Relaxed structures: P63/mmc BaAgP(10-10) on Fd-3m Si(100)

2 cells of BaAgP(10-10) on 5 of Si(100), with [1-210] along [01-3]; the film is strained by −3.1% and −4.2% in the plane and +2.5% along its normal. The learned potential PET-MAD placed the film on the substrate, for up to three pairs of terminations. DFT then relaxed up to 6 Å on each side of the interface, with the rest of the substrate held and the rest of the film rigid, and the same atoms of each slab alone.

The interface (24 Ag, 24 Ba, 10 H, 24 P and 85 Si atoms), relaxed in r2SCAN+rVV10:
167
Lattice="3.8403 7.6806 0 -7.6806 3.8403 0 0 0 61.44" pbc="T T F"
H -1.918 1.659 6.558
H -5.758 5.5 6.558
H -1.918 5.5 6.558
H 1.923 5.5 6.558
H -1.918 9.34 6.558
H -5.766 3.691 7.707
H -1.926 3.691 7.707
H -5.766 7.531 7.707
H -1.926 7.531 7.707
H 1.915 7.531 7.707
Si -1.92 2.223 7.931
Si -5.761 6.063 7.931
Si -1.92 6.063 7.931
Si 1.92 6.063 7.931
Si -1.92 9.904 7.931
Si -0.001 1.895 9.222
Si -3.842 5.736 9.222
Si -0.001 5.736 9.222
Si -3.842 9.576 9.222
Si -0.001 9.576 9.222
Si -3.84 3.818 10.579
Si 0 3.818 10.579
Si -3.84 7.658 10.579
Si 0 7.658 10.579
Si -3.84 11.498 10.579
Si -5.761 3.842 11.935
Si -1.921 3.842 11.935
Si 1.92 3.842 11.935
Si -1.921 7.683 11.935
Si 1.92 7.683 11.935
Si -1.92 1.92 13.29
Si -5.76 5.76 13.29
Si -1.92 5.76 13.29
Si 1.92 5.76 13.29
Si -1.92 9.601 13.29
Si -3.84 1.92 14.647
Si 0 1.92 14.647
Si -3.84 5.76 14.647
Si 0 5.76 14.647
Si -3.84 9.601 14.647
Si 0 0 16.005
Si -3.84 3.84 16.005
Si 0 3.84 16.005
Si -3.84 7.681 16.005
Si 0 7.681 16.005
Si -5.76 3.84 17.363
Si -1.92 3.84 17.363
Si 1.92 3.84 17.363
Si -1.92 7.681 17.363
Si 1.92 7.681 17.363
Si -1.92 1.92 18.721
Si -5.76 5.76 18.721
Si -1.92 5.76 18.721
Si 1.92 5.76 18.721
Si -1.92 9.601 18.721
Si -3.84 1.92 20.078
Si 0 1.92 20.078
Si -3.84 5.76 20.078
Si 0 5.76 20.078
Si -3.84 9.601 20.078
Si 0 0 21.436
Si -3.84 3.84 21.436
Si 0 3.84 21.436
Si -3.84 7.681 21.436
Si 0 7.681 21.436
Si -5.76 3.84 22.794
Si -1.92 3.84 22.794
Si 1.92 3.84 22.794
Si -1.92 7.681 22.794
Si 1.92 7.681 22.794
Si -1.92 1.92 24.152
Si -5.76 5.76 24.152
Si -1.92 5.76 24.152
Si 1.92 5.76 24.152
Si -1.92 9.601 24.152
Si 0.021 1.966 25.49
Si -3.858 5.682 25.521
Si -0.002 5.832 25.496
Si -3.835 9.525 25.484
Si -3.85 1.946 25.572
Si -7.578 3.813 26.713
Si 0.041 3.931 26.817
Si -3.936 7.583 26.849
Si -0.026 7.709 26.941
Si -3.881 3.837 27.021
Si 2.089 7.675 28.07
Si -1.813 3.881 28.216
Si 1.869 3.848 28.3
Si -2.073 7.66 28.252
Si -5.902 3.926 28.374
Si -1.248 1.881 29.367
Si 2.409 5.817 29.546
Si -2.648 9.566 29.547
Si -1.785 5.763 29.669
Si -6.492 5.856 29.689
Ag 0.388 7.406 30.141
Ag -3.522 2.771 30.281
P -2.971 4.995 31.393
P -1.32 8.865 31.36
Ba -4.325 7.861 32.262
Ba -6.038 4.116 32.473
Ba -1.899 2.009 32.827
Ba -0.072 5.854 32.822
Ag -3.07 5.039 33.988
P 2.802 6.848 34.044
Ag -1.256 8.863 33.959
P 0.861 3.032 34.092
P -3.96 3.053 35.253
P -2.006 6.885 35.315
Ag -0.062 1.081 35.392
Ag 1.878 4.939 35.368
Ba -1.062 4.003 36.656
Ba -4.902 5.924 36.656
Ba 0.859 7.843 36.656
Ba -2.982 9.764 36.656
P -0.101 1.123 37.971
Ag -3.942 3.044 37.983
P 1.819 4.964 37.971
Ag -2.022 6.884 37.983
Ag 0.859 3.044 39.307
P -2.981 4.963 39.319
Ag 2.779 6.884 39.307
P -1.061 8.803 39.319
Ba -2.022 2.083 40.635
Ba -5.862 4.004 40.634
Ba -0.101 5.923 40.635
Ba -3.942 7.844 40.634
P 0.859 3.044 41.949
P 2.779 6.884 41.949
Ag -2.982 4.964 41.962
Ag -1.062 8.804 41.962
Ag -0.101 1.124 43.286
P -3.941 3.043 43.298
Ag 1.819 4.964 43.286
P -2.021 6.883 43.298
Ba -1.062 4.003 44.613
Ba -4.902 5.924 44.613
Ba 0.859 7.843 44.613
Ba -2.982 9.764 44.613
P -0.101 1.123 45.928
Ag -3.942 3.044 45.94
P 1.819 4.964 45.928
Ag -2.022 6.884 45.94
Ag 0.859 3.044 47.264
P -2.981 4.963 47.276
Ag 2.779 6.884 47.264
P -1.061 8.803 47.276
Ba -2.022 2.083 48.592
Ba -5.862 4.004 48.591
Ba -0.101 5.923 48.592
Ba -3.942 7.844 48.591
P 0.858 3.045 49.944
Ag -2.977 4.963 49.885
P 2.778 6.886 49.944
Ag -1.057 8.804 49.885
Ag -0.103 1.124 51.252
P -3.941 3.046 51.261
Ag 1.817 4.964 51.252
P -2.021 6.886 51.261
Ba -1.114 4.028 52.568
Ba -4.846 5.898 52.564
Ba 0.806 7.868 52.568
Ba -2.926 9.738 52.564
P -0.095 1.127 53.856
P 1.825 4.967 53.856
Ag 0.867 3.049 54.944
Ag 2.787 6.889 54.944

The strained slab of P63/mmc BaAgP(10-10) alone (24 Ag, 24 Ba and 24 P atoms), relaxed in r2SCAN+rVV10:
72
Lattice="3.8403 7.6806 0 -7.6806 3.8403 0 0 0 38.4" pbc="T T F"
Ag -3.903 3.064 6.911
Ag -1.983 6.905 6.911
P -2.944 4.984 7.971
P -1.024 8.825 7.971
Ba -1.929 2.074 9.262
Ba -5.881 4.05 9.261
Ba -0.009 5.915 9.262
Ba -3.961 7.89 9.261
P 0.895 3.063 10.587
Ag -2.945 4.982 10.563
P 2.815 6.903 10.587
Ag -1.025 8.823 10.563
Ag -0.064 1.142 11.94
P -3.906 3.063 11.883
Ag 1.856 4.982 11.94
P -1.986 6.903 11.883
Ba -1.026 4.022 13.232
Ba -4.866 5.943 13.232
Ba 0.894 7.862 13.232
Ba -2.946 9.783 13.232
P -0.065 1.142 14.547
P 1.855 4.982 14.547
Ag -3.906 3.063 14.559
Ag -1.986 6.903 14.559
Ag 0.895 3.063 15.883
P -2.945 4.982 15.895
Ag 2.815 6.903 15.883
P -1.025 8.822 15.895
Ba -1.986 2.102 17.211
Ba -5.826 4.023 17.21
Ba -0.066 5.942 17.211
Ba -3.906 7.863 17.21
P 0.895 3.062 18.525
Ag -2.946 4.983 18.538
P 2.815 6.903 18.525
Ag -1.026 8.823 18.538
Ag -0.065 1.143 19.862
P -3.905 3.062 19.874
Ag 1.855 4.983 19.862
P -1.985 6.902 19.874
Ba -1.026 4.022 21.189
Ba -4.866 5.943 21.189
Ba 0.894 7.862 21.189
Ba -2.946 9.783 21.189
P -0.065 1.142 22.504
Ag -3.906 3.063 22.517
P 1.855 4.982 22.504
Ag -1.986 6.903 22.517
Ag 0.895 3.063 23.84
Ag 2.815 6.903 23.84
P -2.945 4.982 23.852
P -1.025 8.822 23.852
Ba -1.986 2.102 25.168
Ba -5.826 4.023 25.168
Ba -0.066 5.942 25.168
Ba -3.906 7.863 25.168
P 0.894 3.064 26.521
Ag -2.941 4.982 26.461
P 2.814 6.904 26.521
Ag -1.021 8.822 26.461
Ag -0.067 1.143 27.829
P -3.905 3.065 27.837
Ag 1.853 4.983 27.829
P -1.985 6.905 27.837
Ba -1.078 4.047 29.144
Ba -4.81 5.917 29.14
Ba 0.842 7.887 29.144
Ba -2.89 9.757 29.14
P -0.059 1.146 30.432
P 1.861 4.986 30.432
Ag 0.903 3.068 31.52
Ag 2.823 6.908 31.52
